Relaxed point defects in HfGeS3 (Pnma)

Each is one defect in a periodic cell, named by the atoms that it adds and removes. Nearby atoms may have rearranged, and its site needn't be the most stable one. Unless it was free, the lattice is the bulk crystal's, which may come from another functional.

One S vacancy (Ge12Hf12S35, charge +2), relaxed in r2SCAN+rVV10:
59
Lattice="9.2854 3.6085 0 0 10.8256 0 0 0 13.7186" pbc="T T T"
S 6.241 11.699 0.079
S 6.138 4.423 0.16
S 6.161 8.208 0.195
Hf 1.313 0.898 0.354
Hf 1.551 4.516 0.688
Hf 1.561 8.108 0.694
S -0.001 2.635 1.538
S 9.267 9.926 1.548
S 9.269 13.583 1.491
Ge 4.504 2.929 1.67
Ge 4.509 9.67 1.789
Ge 4.258 6.293 1.891
S 2.956 4.447 2.743
S 2.947 8.135 2.77
S 7.186 4.512 4.01
S 7.19 8.131 4
S 7.209 11.736 4.009
Ge 8.618 6.32 4.816
Ge 8.64 9.932 4.816
Ge 8.63 13.538 4.83
S 4.428 2.707 5.448
S 4.422 9.937 5.443
S 4.427 6.329 5.46
Hf 6.028 4.519 6.221
Hf 6.036 8.135 6.212
Hf 6.039 11.73 6.218
S 1.556 0.912 6.814
S 1.546 4.515 6.839
S 1.547 8.126 6.841
S 7.606 6.328 7.032
S 7.615 9.93 7.032
S 7.605 13.542 7.04
Hf 3.12 2.717 7.628
Hf 3.105 6.32 7.632
Hf 3.113 9.937 7.624
S 4.727 4.518 8.476
S 4.73 8.127 8.472
S 4.731 11.732 8.467
Ge 0.526 0.918 9.035
Ge 0.524 4.519 9.082
Ge 0.528 8.129 9.089
S 1.97 2.71 9.849
S 1.97 9.948 9.848
S 1.975 6.32 9.863
S 6.798 2.718 10.763
S 6.837 9.894 10.762
S 6.719 6.301 10.879
Ge 5.18 4.463 11.243
Ge 5.199 8.163 11.154
Ge 5.294 11.694 11.216
S 9.256 4.559 12.149
S 0.049 4.454 12.302
S 0.146 8.122 12.259
Hf 7.882 9.95 13.101
Hf 7.778 13.452 13.08
Hf 7.701 6.384 13.208
S 3.048 2.668 13.51
S 3.068 6.31 13.473
S 3.094 9.989 13.608

One S vacancy (Ge12Hf12S35, charge -2), loosely relaxed in r2SCAN+rVV10:
59
Lattice="9.2854 3.6085 0 0 10.8256 0 0 0 13.7186" pbc="T T T"
S 6.329 8.105 0.132
S 6.313 11.714 0.124
S 6.349 4.499 0.16
Hf 1.496 0.916 0.733
Hf 1.524 8.163 0.674
Hf 1.512 4.478 0.784
S 9.171 9.946 1.517
S 9.13 6.332 1.581
S 9.193 13.552 1.552
Ge 3.748 10.202 1.902
Ge 4.073 6.329 2.147
Ge 3.457 2.296 2.313
S 2.664 8.191 2.839
S 2.596 4.614 2.964
S 7.119 8.127 3.841
S 7.146 4.504 3.862
S 7.152 11.753 3.865
Ge 8.632 6.329 4.452
Ge 8.617 9.927 4.475
Ge 8.632 13.544 4.558
S 4.478 2.709 5.348
S 4.464 6.319 5.345
S 4.474 9.936 5.338
Hf 6.085 8.113 6.145
Hf 6.079 4.529 6.151
Hf 6.084 11.733 6.154
S 1.59 0.908 6.812
S 1.604 4.509 6.806
S 1.604 8.118 6.793
S 7.689 6.319 6.853
S 7.677 9.918 6.853
S 7.671 13.547 6.885
Hf 3.217 2.706 7.532
Hf 3.209 6.321 7.541
Hf 3.203 9.935 7.525
S 4.802 8.129 8.344
S 4.801 4.518 8.354
S 4.804 11.724 8.356
Ge 0.641 0.901 9.127
Ge 0.645 4.5 9.081
Ge 0.64 8.126 9.086
S 2.112 2.709 9.809
S 2.095 6.318 9.802
S 2.11 9.918 9.802
S 6.679 9.92 10.846
S 6.688 2.723 10.851
S 6.684 6.322 10.878
Ge 5.281 4.524 11.709
Ge 5.245 8.132 11.687
Ge 5.264 11.737 11.666
S 0.215 0.862 12.221
S 0.221 4.502 12.246
S 0.171 8.099 12.201
Hf 7.979 6.281 13.062
Hf 7.894 9.894 13.055
Hf 7.911 13.514 13.051
S 3.033 9.878 13.383
S 3.062 6.292 13.63
S 3.111 2.699 13.662

One S vacancy (Ge12Hf12S35, charge +1, atomic moments summing to 0.5 μB), loosely relaxed in r2SCAN+rVV10:
59
Lattice="9.2854 3.6085 0 0 10.8256 0 0 0 13.7186" pbc="T T T"
S 6.24 4.49 0.143
S 6.233 8.141 0.12
S 6.249 11.7 0.098
Hf 1.359 0.89 0.415
Hf 1.517 4.505 0.699
Hf 1.507 8.122 0.697
S 9.261 6.252 1.526
S 9.23 9.917 1.533
S 9.24 13.593 1.512
Ge 4.101 2.605 1.95
Ge 4.2 6.36 1.972
Ge 3.993 10.13 2.023
S 2.829 4.46 2.817
S 2.776 8.191 2.836
S 7.221 4.51 3.973
S 7.23 8.119 3.97
S 7.245 11.727 3.981
Ge 8.653 6.314 4.798
Ge 8.671 9.919 4.792
Ge 8.658 13.538 4.802
S 4.457 2.692 5.38
S 4.451 6.32 5.382
S 4.459 9.936 5.381
Hf 6.039 4.514 6.18
Hf 6.045 8.116 6.181
Hf 6.06 11.724 6.192
S 1.577 0.9 6.768
S 1.569 4.511 6.789
S 1.567 8.121 6.787
S 7.624 6.317 7.003
S 7.632 9.916 7.002
S 7.625 13.542 7.007
Hf 3.155 2.71 7.572
Hf 3.151 6.32 7.575
Hf 3.155 9.924 7.571
S 4.746 4.509 8.397
S 4.751 8.122 8.401
S 4.753 11.726 8.409
Ge 0.563 0.906 8.999
Ge 0.567 4.514 9.036
Ge 0.566 8.121 9.036
S 2.008 2.702 9.797
S 2.013 6.319 9.808
S 2.007 9.934 9.796
S 6.748 2.718 10.812
S 6.732 6.293 10.838
S 6.791 9.905 10.79
Ge 5.297 11.698 11.415
Ge 5.248 4.494 11.537
Ge 5.282 8.129 11.457
S 0.087 0.905 12.133
S 0.146 8.121 12.241
S 0.14 4.489 12.253
Hf 7.787 6.362 13.105
Hf 7.885 9.923 13.072
Hf 7.796 13.479 13.08
S 3.059 2.681 13.532
S 3.057 6.326 13.539
S 3.064 9.947 13.553

One S vacancy (Ge12Hf12S35, charge -1, atomic moments summing to 0.6 μB), loosely relaxed in r2SCAN+rVV10:
59
Lattice="9.2854 3.6085 0 0 10.8256 0 0 0 13.7186" pbc="T T T"
S 6.302 8.116 0.138
S 6.304 11.722 0.13
S 6.315 4.503 0.166
Hf 1.461 0.902 0.65
Hf 1.517 4.492 0.723
Hf 1.526 8.142 0.706
S 9.187 9.928 1.515
S 9.193 6.295 1.556
S 9.197 13.556 1.551
Ge 3.741 10.238 2.089
Ge 3.705 2.364 2.151
Ge 4.069 6.315 2.169
S 2.641 4.488 2.914
S 2.641 8.162 2.898
S 7.153 4.508 3.873
S 7.148 8.122 3.858
S 7.165 11.738 3.876
Ge 8.625 6.32 4.549
Ge 8.633 9.926 4.54
Ge 8.632 13.537 4.579
S 4.462 2.696 5.338
S 4.465 6.32 5.341
S 4.461 9.943 5.338
Hf 6.061 4.506 6.14
Hf 6.063 8.129 6.136
Hf 6.071 11.727 6.148
S 1.603 0.904 6.799
S 1.609 4.512 6.795
S 1.607 8.124 6.795
S 7.656 6.322 6.865
S 7.676 9.924 6.862
S 7.666 13.538 6.882
Hf 3.213 2.707 7.541
Hf 3.208 6.322 7.544
Hf 3.212 9.932 7.539
S 4.808 8.124 8.348
S 4.803 4.515 8.351
S 4.811 11.731 8.359
Ge 0.63 0.903 9.083
Ge 0.63 4.508 9.06
Ge 0.63 8.127 9.068
S 2.092 2.711 9.797
S 2.084 6.318 9.796
S 2.096 9.924 9.798
S 6.699 9.923 10.835
S 6.688 2.727 10.856
S 6.686 6.311 10.866
Ge 5.261 8.13 11.65
Ge 5.272 11.729 11.637
Ge 5.259 4.515 11.695
S 0.192 0.885 12.212
S 0.184 4.503 12.239
S 0.176 8.115 12.23
Hf 7.898 6.314 13.064
Hf 7.882 9.919 13.053
Hf 7.884 13.518 13.061
S 3.07 9.91 13.52
S 3.072 2.709 13.561
S 3.076 6.312 13.635

One Ge vacancy (Ge11Hf12S36, charge -2), loosely relaxed in r2SCAN+rVV10:
59
Lattice="9.2854 3.6085 0 0 10.8256 0 0 0 13.7186" pbc="T T T"
Hf 1.362 0.9 0.637
Hf 1.368 4.502 0.665
Hf 1.371 8.124 0.665
S 9.051 6.318 1.456
S 9.055 9.924 1.462
S 9.053 13.531 1.459
Ge 3.917 2.705 2.302
Ge 3.915 6.319 2.287
Ge 3.917 9.931 2.327
S 2.426 11.733 2.949
S 2.44 4.512 2.966
S 2.435 8.117 2.973
S 7.44 4.508 4.044
S 7.39 8.094 4.013
S 7.365 11.729 4.003
Ge 8.763 9.919 4.84
Ge 8.844 6.303 4.94
Ge 8.811 13.511 4.917
S 4.556 2.729 5.333
S 4.554 6.306 5.341
S 4.543 9.902 5.324
Hf 6.143 4.497 6.19
Hf 6.135 8.129 6.174
Hf 6.081 11.721 6.154
S 1.717 0.903 6.54
S 1.615 4.532 6.773
S 1.617 8.093 6.774
S 7.687 9.934 7.007
S 7.683 13.511 7.044
S 7.698 6.315 7.052
Hf 3.076 2.658 7.582
Hf 3.235 6.314 7.562
Hf 3.073 9.971 7.588
S 4.802 4.488 8.337
S 4.804 8.141 8.324
S 4.78 11.726 8.343
Ge 0.749 4.456 9.119
Ge 0.756 8.168 9.122
S 2.118 2.734 9.786
S 2.204 6.312 9.805
S 2.13 9.887 9.796
S 6.742 2.7 10.691
S 6.743 6.313 10.68
S 6.741 9.924 10.697
Ge 5.246 4.503 11.317
Ge 5.246 8.116 11.329
Ge 5.245 11.725 11.331
S 0.129 0.899 12.163
S 0.121 4.517 12.188
S 0.122 8.115 12.191
Hf 7.807 6.3 12.963
Hf 7.784 9.926 12.986
Hf 7.807 13.552 12.971
S 2.983 2.711 13.686
S 6.187 4.51 13.674
S 2.982 6.316 13.691
S 6.194 8.105 13.677
S 2.984 9.923 13.697
S 6.193 11.738 13.679

One Ge vacancy (Ge11Hf12S36, charge -1, atomic moments summing to 0.7 μB), loosely relaxed in r2SCAN+rVV10:
59
Lattice="9.2854 3.6085 0 0 10.8256 0 0 0 13.7186" pbc="T T T"
S 6.165 4.511 0.013
S 6.177 8.113 0.026
S 6.169 11.742 0.016
Hf 1.336 0.903 0.635
Hf 1.347 4.511 0.655
Hf 1.346 8.121 0.652
S 9.048 6.324 1.463
S 9.048 9.926 1.467
S 9.047 13.531 1.465
Ge 3.945 2.706 2.134
Ge 3.945 6.316 2.139
Ge 3.947 9.927 2.139
S 2.499 4.511 2.903
S 2.499 8.119 2.901
S 2.495 11.73 2.885
S 7.497 4.505 4.091
S 7.441 8.095 4.066
S 7.455 11.723 4.071
Ge 8.807 9.91 4.934
Ge 8.851 6.314 4.992
Ge 8.86 13.526 4.993
S 4.619 2.714 5.335
S 4.593 6.292 5.335
S 4.595 9.911 5.334
Hf 6.168 4.487 6.227
Hf 6.136 8.115 6.21
Hf 6.123 11.712 6.2
S 1.707 0.914 6.563
S 1.645 4.514 6.736
S 1.642 8.101 6.71
S 7.721 6.311 7.103
S 7.7 9.91 7.079
S 7.715 13.514 7.108
Hf 3.146 2.655 7.527
Hf 3.252 6.317 7.519
Hf 3.109 9.957 7.575
S 4.798 4.502 8.35
S 4.788 8.121 8.349
S 4.781 11.713 8.366
Ge 0.717 8.173 9.015
Ge 0.793 4.422 9.068
S 2.069 9.885 9.745
S 2.177 2.75 9.77
S 2.134 6.318 9.759
S 6.652 2.707 10.736
S 6.648 6.328 10.736
S 6.649 9.926 10.745
Ge 5.187 4.511 11.431
Ge 5.182 11.735 11.44
Ge 5.178 8.127 11.461
S 0.081 0.906 12.152
S 0.074 4.519 12.17
S 0.074 8.117 12.172
Hf 7.778 6.304 12.977
Hf 7.76 9.934 12.997
Hf 7.782 13.551 12.98
S 2.944 2.714 13.602
S 2.948 6.319 13.607
S 2.945 9.925 13.604

One interstitial S atom (Ge12Hf12S37, charge -2), loosely relaxed in r2SCAN+rVV10:
61
Lattice="9.2854 3.6085 0 0 10.8256 0 0 0 13.7186" pbc="T T T"
S 6.276 4.578 0.029
S 6.296 8.059 0.021
Hf 1.704 0.927 0.435
Hf 1.696 4.499 0.405
Hf 1.098 8.129 0.923
S 0.08 2.711 1.302
S 7.867 11.714 1.354
S 0.065 10.364 1.548
S 0.098 5.887 1.567
Ge 4.372 2.695 1.841
Ge 4.088 9.832 1.924
Ge 4.08 6.399 1.955
S 2.884 4.422 2.656
S 2.892 11.793 2.667
S 2.587 8.128 2.927
S 7.217 4.509 4.048
S 7.218 8.13 4.044
S 7.207 11.736 4.202
Ge 8.638 6.322 4.855
Ge 8.641 9.912 4.928
Ge 8.64 13.553 4.938
S 4.461 2.707 5.4
S 4.427 6.321 5.399
S 4.457 9.932 5.399
Hf 5.997 4.518 6.245
Hf 6 8.119 6.245
Hf 6.017 11.728 6.353
S 1.493 0.9 6.835
S 1.493 4.526 6.841
S 1.472 8.109 6.881
S 7.59 6.322 7.055
S 7.583 9.891 7.126
S 7.574 13.576 7.132
Hf 3.049 2.709 7.515
Hf 3.056 9.93 7.515
Hf 3.081 6.316 7.556
S 4.666 4.505 8.409
S 4.671 8.128 8.403
S 4.616 11.738 8.393
Ge 0.532 4.532 9.369
Ge 0.576 8.132 9.377
Ge 0.529 0.88 9.476
S 2.057 2.72 9.862
S 2.083 6.32 9.878
S 2.111 9.919 9.875
S 6.835 6.312 10.705
S 6.749 2.693 10.802
S 6.813 9.92 10.761
Ge 5.157 11.68 11.084
Ge 5.337 4.519 11.413
Ge 5.365 8.128 11.402
S 0.13 0.808 12.122
S 0.133 4.591 12.106
S 0.12 8.124 12.23
Hf 7.946 6.322 12.987
S 3.282 2.721 13.338
Hf 7.793 10.004 13.251
S 5.859 11.663 13.323
Hf 7.752 13.411 13.257
S 3 6.496 13.535
S 2.975 9.745 13.521

One interstitial S atom (Ge12Hf12S37, charge -1, atomic moments summing to 0.7 μB), loosely relaxed in r2SCAN+rVV10:
61
Lattice="9.2854 3.6085 0 0 10.8256 0 0 0 13.7186" pbc="T T T"
S 6.245 4.553 0.043
S 6.267 8.088 0.038
Hf 1.638 0.925 0.51
Hf 1.643 4.492 0.495
Hf 1.102 8.124 0.908
S 7.575 11.704 1.277
S 0.009 2.71 1.368
S 0.037 5.969 1.597
S 0.003 10.275 1.579
Ge 4.307 2.692 1.903
Ge 4.062 6.392 1.984
Ge 4.041 9.838 1.969
S 2.846 4.429 2.724
S 2.823 11.788 2.731
S 2.564 8.122 2.932
S 7.229 4.497 4.036
S 7.228 8.141 4.032
S 7.328 11.737 4.193
Ge 8.644 6.321 4.813
Ge 8.702 9.878 4.934
Ge 8.707 13.589 4.944
S 4.482 2.69 5.407
S 4.447 6.318 5.395
S 4.484 9.951 5.404
Hf 6.027 4.514 6.232
Hf 6.027 8.117 6.231
Hf 6.069 11.735 6.307
S 1.52 0.905 6.85
S 1.515 4.519 6.844
S 1.496 8.115 6.86
S 7.612 6.32 7.029
S 7.61 9.887 7.111
S 7.611 13.581 7.118
Hf 3.085 2.721 7.529
Hf 3.088 9.92 7.523
Hf 3.115 6.317 7.558
S 4.692 4.513 8.403
S 4.693 8.124 8.398
S 4.677 11.732 8.405
Ge 0.566 4.517 9.319
Ge 0.589 8.128 9.303
Ge 0.564 0.892 9.391
S 2.089 2.712 9.872
S 2.085 6.322 9.873
S 2.111 9.921 9.87
S 6.826 2.743 10.731
S 6.786 6.317 10.733
S 6.879 9.879 10.703
Ge 5.368 11.695 10.948
Ge 5.312 4.518 11.432
Ge 5.335 8.134 11.435
S 0.107 0.824 12.159
S 0.125 4.573 12.15
S 0.121 8.123 12.239
Hf 7.917 6.319 13.015
Hf 7.781 9.993 13.185
Hf 7.74 13.429 13.192
S 5.817 11.68 13.257
S 3.214 2.715 13.402
S 2.967 6.472 13.565
S 2.928 9.76 13.556

One interstitial Hf atom (Ge12Hf13S36, charge +4), loosely relaxed in r2SCAN+rVV10:
61
Lattice="9.2854 3.6085 0 0 10.8256 0 0 0 13.7186" pbc="T T T"
S 6.392 4.398 0.216
S 6.318 8.12 0.181
S 6.398 11.834 0.214
Hf 1.569 0.952 0.65
Hf 1.48 4.521 0.716
Hf 1.615 8.049 0.658
S 9.219 6.292 1.515
S 9.232 9.942 1.529
S 9.216 13.526 1.49
Hf 6.837 2.712 2.142
Ge 3.904 2.705 2.325
Ge 4.095 6.311 2.335
Ge 4.114 9.904 2.272
S 2.583 4.485 3.015
S 2.613 8.127 2.953
S 2.603 11.722 2.974
S 7.261 4.422 3.917
S 7.303 8.111 3.926
S 7.239 11.81 3.908
Ge 8.771 6.383 4.727
Ge 8.751 9.868 4.675
Ge 8.836 13.523 4.986
S 4.484 2.703 5.347
S 4.512 6.316 5.314
S 4.506 9.93 5.328
Hf 5.983 4.512 6.249
Hf 6.095 8.125 6.16
Hf 5.985 11.715 6.26
S 1.556 0.879 6.692
S 1.534 4.518 6.658
S 1.571 8.137 6.682
S 7.677 6.292 6.9
S 7.69 9.955 6.88
S 7.611 13.536 7.023
Hf 3.077 2.711 7.502
Hf 3.134 6.343 7.5
Hf 3.155 9.906 7.533
S 4.752 8.108 8.33
S 4.709 4.512 8.365
S 4.725 11.746 8.381
Ge 0.531 0.891 8.933
Ge 0.5 4.523 8.906
Ge 0.551 8.122 8.939
S 1.956 2.723 9.707
S 1.979 6.3 9.698
S 2.002 9.926 9.728
S 6.659 2.704 10.755
S 6.655 6.272 10.903
S 6.659 9.956 10.904
Ge 5.196 4.485 11.582
Ge 5.203 11.741 11.588
Ge 5.227 8.114 11.683
S 0.247 0.957 12.196
S 0.182 4.51 12.235
S 0.25 8.06 12.201
Hf 8.044 13.526 12.766
Hf 7.897 6.359 13.076
Hf 7.905 9.888 13.073
S 3.16 2.735 13.716
S 3.158 6.267 13.689
S 3.119 9.93 13.67

One interstitial Hf atom (Ge12Hf13S36, charge +3, atomic moments summing to 0.7 μB), loosely relaxed in r2SCAN+rVV10:
61
Lattice="9.2854 3.6085 0 0 10.8256 0 0 0 13.7186" pbc="T T T"
S 6.338 4.461 0.207
S 6.332 8.117 0.183
S 6.343 11.773 0.214
Hf 1.556 0.943 0.634
Hf 1.488 4.515 0.703
Hf 1.6 8.063 0.651
S 9.22 6.297 1.522
S 9.236 9.936 1.535
S 9.255 13.531 1.543
Hf 6.795 2.708 2.028
Ge 3.918 2.701 2.328
Ge 4.101 6.317 2.305
Ge 4.12 9.906 2.265
S 2.627 8.121 2.948
S 2.602 4.489 3.001
S 2.61 11.726 2.965
S 7.229 4.417 3.921
S 7.238 8.116 3.895
S 7.213 11.815 3.918
Ge 8.718 6.365 4.631
Ge 8.71 9.883 4.596
Ge 8.783 13.524 4.939
S 4.502 6.31 5.332
S 4.497 9.932 5.344
S 4.484 2.703 5.355
Hf 6 4.512 6.247
Hf 6.088 8.12 6.166
Hf 6.002 11.715 6.256
S 1.565 0.883 6.718
S 1.553 4.52 6.685
S 1.574 8.128 6.711
S 7.687 6.294 6.871
S 7.695 9.947 6.858
S 7.621 13.533 7.026
Hf 3.093 2.712 7.517
Hf 3.142 6.336 7.52
Hf 3.155 9.905 7.543
S 4.761 8.11 8.342
S 4.726 4.507 8.377
S 4.733 11.744 8.387
Ge 0.521 4.522 8.919
Ge 0.543 0.893 8.96
Ge 0.559 8.119 8.97
S 1.971 2.724 9.727
S 1.994 6.299 9.724
S 2.009 9.924 9.748
S 6.702 2.705 10.808
S 6.672 6.281 10.89
S 6.676 9.952 10.895
Ge 5.222 4.471 11.548
Ge 5.231 11.761 11.552
Ge 5.246 8.116 11.693
S 0.239 0.939 12.197
S 0.188 4.509 12.234
S 0.236 8.081 12.209
Hf 8.024 13.534 12.936
Hf 7.904 6.343 13.065
Hf 7.914 9.903 13.068
S 3.149 2.733 13.697
S 3.148 6.274 13.674
S 3.128 9.93 13.671

One interstitial Ge atom (Ge13Hf12S36, charge +4), loosely relaxed in r2SCAN+rVV10:
61
Lattice="9.2854 3.6085 0 0 10.8256 0 0 0 13.7186" pbc="T T T"
S 6.245 4.492 0.095
S 6.244 11.761 0.102
S 6.177 8.127 0.185
Hf 1.47 0.868 0.503
Hf 1.463 4.56 0.522
Hf 1.482 8.129 0.66
S 9.195 6.326 1.496
S 9.236 9.932 1.513
S 9.235 13.555 1.479
Ge 4.347 6.431 1.826
Ge 4.317 9.833 1.882
Ge 4.185 2.715 2.059
S 2.94 8.114 2.758
S 2.583 4.443 2.938
S 2.579 11.809 2.915
Ge 1.197 2.714 3.468
S 7.269 4.471 3.897
S 7.25 8.139 3.909
S 7.356 11.716 3.99
Ge 8.246 6.309 4.695
Ge 8.777 9.944 4.849
Ge 8.783 13.489 4.835
S 4.519 2.69 5.327
S 4.53 9.924 5.326
S 4.512 6.308 5.358
Hf 5.986 4.452 6.227
Hf 5.976 8.159 6.247
Hf 6.136 11.713 6.19
S 1.62 0.91 6.719
S 1.61 4.477 6.704
S 1.594 8.123 6.722
S 7.767 6.306 6.868
S 7.672 9.897 7.008
S 7.673 13.548 6.991
Hf 3.128 6.304 7.528
Hf 3.19 2.686 7.589
Hf 3.172 9.94 7.558
S 4.794 4.522 8.38
S 4.773 8.099 8.392
S 4.786 11.716 8.366
Ge 0.568 4.502 8.935
Ge 0.607 0.894 8.969
Ge 0.56 8.115 8.961
S 1.998 6.299 9.741
S 2.029 2.715 9.767
S 2.029 9.909 9.758
S 6.746 2.714 10.779
S 6.595 6.346 10.809
S 6.71 9.897 10.845
Ge 5.212 4.442 11.546
Ge 5.272 11.744 11.494
Ge 5.159 8.185 11.562
S 0.108 0.962 12.177
S 0.078 4.498 12.214
S 0.148 8.107 12.214
Hf 7.721 6.31 12.941
Hf 7.843 13.521 13.016
Hf 7.836 9.987 13.077
S 3.086 6.327 13.507
S 3.096 9.939 13.533
S 3.08 2.725 13.593

One interstitial Ge atom (Ge13Hf12S36, charge +2), loosely relaxed in r2SCAN+rVV10:
61
Lattice="9.2854 3.6085 0 0 10.8256 0 0 0 13.7186" pbc="T T T"
S 6.321 4.483 0.092
S 6.317 8.106 0.113
S 6.322 11.716 0.09
Hf 1.508 0.876 0.575
Hf 1.506 4.493 0.586
Hf 1.556 8.107 0.675
S 9.267 6.293 1.516
S 9.263 9.897 1.513
S 9.261 13.531 1.506
Ge 4.315 2.688 1.847
Ge 4.273 6.369 2.044
Ge 4.287 9.824 2.076
S 2.814 4.457 2.796
S 2.816 11.744 2.799
S 2.793 8.099 2.864
S 7.009 8.161 3.841
S 7.051 4.508 3.871
S 7.116 11.753 3.893
Ge 2.079 2.669 4.401
Ge 8.391 6.359 4.558
Ge 8.554 9.923 4.576
Ge 8.569 13.557 4.626
S 4.39 6.324 5.334
S 4.405 9.967 5.328
S 4.383 2.713 5.378
Hf 6.001 4.572 6.171
Hf 5.944 8.146 6.155
Hf 6.041 11.697 6.177
S 1.545 0.96 6.728
S 1.556 4.485 6.72
S 1.517 8.141 6.694
S 7.584 6.358 6.876
S 7.608 9.913 6.883
S 7.568 13.562 6.894
Hf 3.083 6.349 7.532
Hf 3.093 9.939 7.527
Hf 3.139 2.725 7.713
S 4.719 4.55 8.373
S 4.68 8.139 8.354
S 4.727 11.726 8.371
Ge 0.44 4.529 8.934
Ge 0.462 8.144 8.915
Ge 0.449 0.917 8.963
S 1.883 6.325 9.715
S 1.901 9.948 9.718
S 1.868 2.729 9.803
S 6.807 2.691 10.778
S 6.786 6.309 10.796
S 6.796 9.896 10.793
Ge 5.344 4.489 11.527
Ge 5.35 11.71 11.514
Ge 5.327 8.107 11.553
S 0.195 0.896 12.191
S 0.186 4.493 12.202
S 0.222 8.099 12.226
Hf 7.882 6.3 13.044
Hf 7.913 9.927 13.043
Hf 7.918 13.505 13.031
S 3.105 2.69 13.486
S 3.138 6.295 13.596
S 3.155 9.914 13.615

One interstitial Ge atom (Ge13Hf12S36, charge +1, atomic moments summing to 0.6 μB), loosely relaxed in r2SCAN+rVV10:
61
Lattice="9.2854 3.6085 0 0 10.8256 0 0 0 13.7186" pbc="T T T"
S 6.323 4.498 0.056
S 6.32 8.12 0.071
S 6.325 11.724 0.052
Hf 1.503 0.891 0.591
Hf 1.502 4.507 0.596
Hf 1.537 8.115 0.66
S 9.239 6.309 1.494
S 9.242 9.908 1.492
S 9.241 13.538 1.487
Ge 4.239 2.691 1.939
Ge 4.21 6.355 2.086
Ge 4.217 9.869 2.106
S 2.757 4.471 2.821
S 2.744 11.745 2.828
S 2.738 8.112 2.869
S 7.091 4.475 3.9
S 7.029 8.165 3.861
S 7.183 11.75 3.925
Ge 1.958 2.688 4.616
Ge 8.378 6.345 4.583
Ge 8.572 9.905 4.675
Ge 8.615 13.547 4.715
S 4.407 6.298 5.335
S 4.414 9.967 5.329
S 4.422 2.706 5.372
Hf 6.012 4.508 6.194
Hf 5.948 8.132 6.157
Hf 6.051 11.73 6.174
S 1.558 0.956 6.682
S 1.574 4.478 6.671
S 1.533 8.117 6.676
S 7.601 6.347 6.871
S 7.606 9.899 6.929
S 7.636 13.547 6.967
Hf 3.118 6.326 7.513
Hf 3.113 9.925 7.496
Hf 3.188 2.707 7.677
S 4.737 4.537 8.399
S 4.683 8.137 8.359
S 4.742 11.706 8.374
Ge 0.431 0.929 8.922
Ge 0.454 4.514 8.919
Ge 0.454 8.129 8.866
S 1.887 6.305 9.688
S 1.862 9.952 9.671
S 1.882 2.713 9.762
S 6.82 2.704 10.753
S 6.799 6.321 10.766
S 6.808 9.91 10.763
Ge 5.349 4.503 11.48
Ge 5.337 8.12 11.508
Ge 5.356 11.725 11.472
S 0.204 0.907 12.177
S 0.202 4.502 12.181
S 0.228 8.111 12.2
Hf 7.894 6.312 13.022
Hf 7.922 9.932 13.019
Hf 7.924 13.517 13.014
S 3.104 2.701 13.517
S 3.131 6.306 13.599
S 3.137 9.925 13.609

S in place of one Hf atom (Ge12Hf11S37, charge -2), loosely relaxed in r2SCAN+rVV10:
60
Lattice="9.2854 3.6085 0 0 10.8256 0 0 0 13.7186" pbc="T T T"
S 6.348 8.087 0.092
S 6.39 4.616 0.202
S 6.302 11.642 0.151
Hf 1.633 4.288 0.649
Hf 1.484 8.208 0.715
S 1.319 1.623 1.098
S 0.017 6.198 1.464
S 9.016 6.449 1.612
S 9.013 13.376 1.573
Ge 4.393 2.84 1.912
Ge 3.959 10.007 1.923
Ge 4.122 6.425 1.96
S 2.555 1.258 2.729
S 2.858 4.522 2.802
S 2.648 8.164 2.892
S 7.109 4.494 3.897
S 7.146 8.054 3.912
S 7.06 11.645 3.871
Ge 8.632 13.454 4.159
Ge 8.587 9.896 4.549
Ge 8.6 6.248 4.704
S 4.461 2.657 5.368
S 4.466 6.256 5.367
S 4.462 9.911 5.365
Hf 6.073 4.421 6.227
Hf 6.018 8.084 6.175
Hf 6.086 11.717 6.231
S 1.538 0.876 6.831
S 1.549 4.471 6.828
S 1.541 8.078 6.82
S 7.636 6.278 6.942
S 7.657 9.873 6.886
S 7.664 13.489 6.891
Hf 3.142 2.65 7.527
Hf 3.167 6.28 7.529
Hf 3.117 9.918 7.508
S 4.737 8.104 8.345
S 4.735 4.465 8.366
S 4.744 11.681 8.372
Ge 0.606 8.094 9.14
Ge 0.618 4.467 9.167
Ge 0.566 0.856 9.396
S 2.11 2.676 9.847
S 2.088 6.291 9.818
S 2.105 9.871 9.837
S 6.703 6.395 10.721
S 6.782 9.935 10.83
S 6.442 2.693 10.976
Ge 5.325 8.14 11.566
Ge 5.197 11.589 11.7
Ge 4.985 4.414 11.969
S 0.093 0.858 12.104
S 0.266 4.485 12.196
S 0.147 8.152 12.214
Hf 7.89 6.313 12.783
Hf 7.93 9.911 13.083
Hf 7.86 13.552 13.071
S 3.557 2.932 13.393
S 3.016 6.328 13.562
S 3.013 9.912 13.571
